Relaxed structures: P-6m2 MoP(10-11) on P6/mmm TaB2(10-11)

2 cells of MoP(10-11) on 2 of TaB2(10-11), with [2-1-1-3] along [2-1-1-3]; the film is strained by +0.1% and −4.2% in the plane and +1.4% along its normal. The learned potential PET-MAD placed the film on the substrate, for up to three pairs of terminations. DFT then relaxed up to 6 Å on each side of the interface, with the rest of the substrate held and the rest of the film rigid, and the same atoms of each slab alone.

The interface (24 B, 12 Mo, 12 P and 12 Ta atoms), relaxed in r2SCAN+rVV10:
60
Lattice="1.541 4.2523 0 -6.1639 0 0 0 0 38.4" pbc="T T F"
B -3.08 1.838 7.255
B 0.002 1.838 7.255
B -4.622 2.491 7.53
B -1.54 2.491 7.53
Ta -4.622 0.058 7.661
Ta -1.54 0.058 7.661
B -4.622 3.587 9.296
B -1.54 3.587 9.296
Ta -3.08 1.771 9.652
Ta 0.002 1.771 9.652
B -3.082 4.177 9.975
B 0 4.177 9.975
B -4.623 1.073 11.367
B -1.541 1.073 11.367
Ta -4.623 3.482 11.709
Ta -1.541 3.482 11.709
B -3.082 1.632 12.058
B 0 1.632 12.058
B -3.082 2.749 13.443
B 0 2.749 13.443
Ta -4.637 0.914 13.777
Ta -1.54 0.92 13.789
B -4.627 3.32 14.136
B -1.544 3.317 14.141
B -3.091 0.212 15.516
B -0.007 0.206 15.531
Ta -3.12 2.625 15.844
Ta -0.005 2.606 15.873
B -4.641 0.783 16.22
B -1.539 0.774 16.238
B -4.621 1.91 17.656
B -1.525 1.918 17.651
Ta -3.08 0.091 17.852
Ta 0.018 0.063 17.968
B -3.06 2.477 18.244
B -0.006 2.485 18.393
Mo -4.377 1.79 20.033
Mo -0.472 3.781 20.315
P -2.026 1.977 20.492
P -4.319 4.191 20.509
Mo -0.505 1.385 22.341
Mo -2.798 3.498 22.291
P -4.326 1.687 22.614
P -0.468 3.785 22.706
Mo -2.812 1.056 24.427
Mo 1.052 3.155 24.452
P -0.468 1.319 24.781
P -2.78 3.466 24.767
Mo -5.115 0.703 26.554
Mo -1.262 2.83 26.554
P -2.784 1.003 26.909
P 1.068 3.129 26.909
Mo -1.251 0.388 28.666
Mo -3.562 2.514 28.666
P -5.077 0.701 29.024
P -1.225 2.827 29.024
Mo -3.508 0.138 30.678
Mo 0.345 2.264 30.678
P -1.164 0.4 31.207
P -3.476 2.526 31.207

The strained slab of P-6m2 MoP(10-11) alone (12 Mo and 12 P atoms), relaxed in r2SCAN+rVV10:
24
Lattice="1.541 4.2523 0 -6.1639 0 0 0 0 24" pbc="T T F"
P -1.996 1.988 6.504
P -4.308 4.115 6.504
Mo -4.359 1.715 6.613
Mo -0.506 3.841 6.613
Mo -0.463 1.439 8.569
Mo -2.775 3.566 8.569
P -4.289 1.713 8.908
P -0.436 3.839 8.908
Mo -2.765 1.104 10.7
Mo 1.087 3.23 10.7
P -0.425 1.395 11.005
P -2.737 3.521 11.005
Mo -5.062 0.786 12.797
Mo -1.21 2.912 12.797
P -2.732 1.085 13.153
P 1.121 3.211 13.153
Mo -1.198 0.47 14.909
Mo -3.51 2.596 14.909
P -5.025 0.783 15.267
P -1.172 2.91 15.267
Mo -3.455 0.22 16.922
Mo 0.397 2.347 16.922
P -1.112 0.482 17.451
P -3.423 2.608 17.451
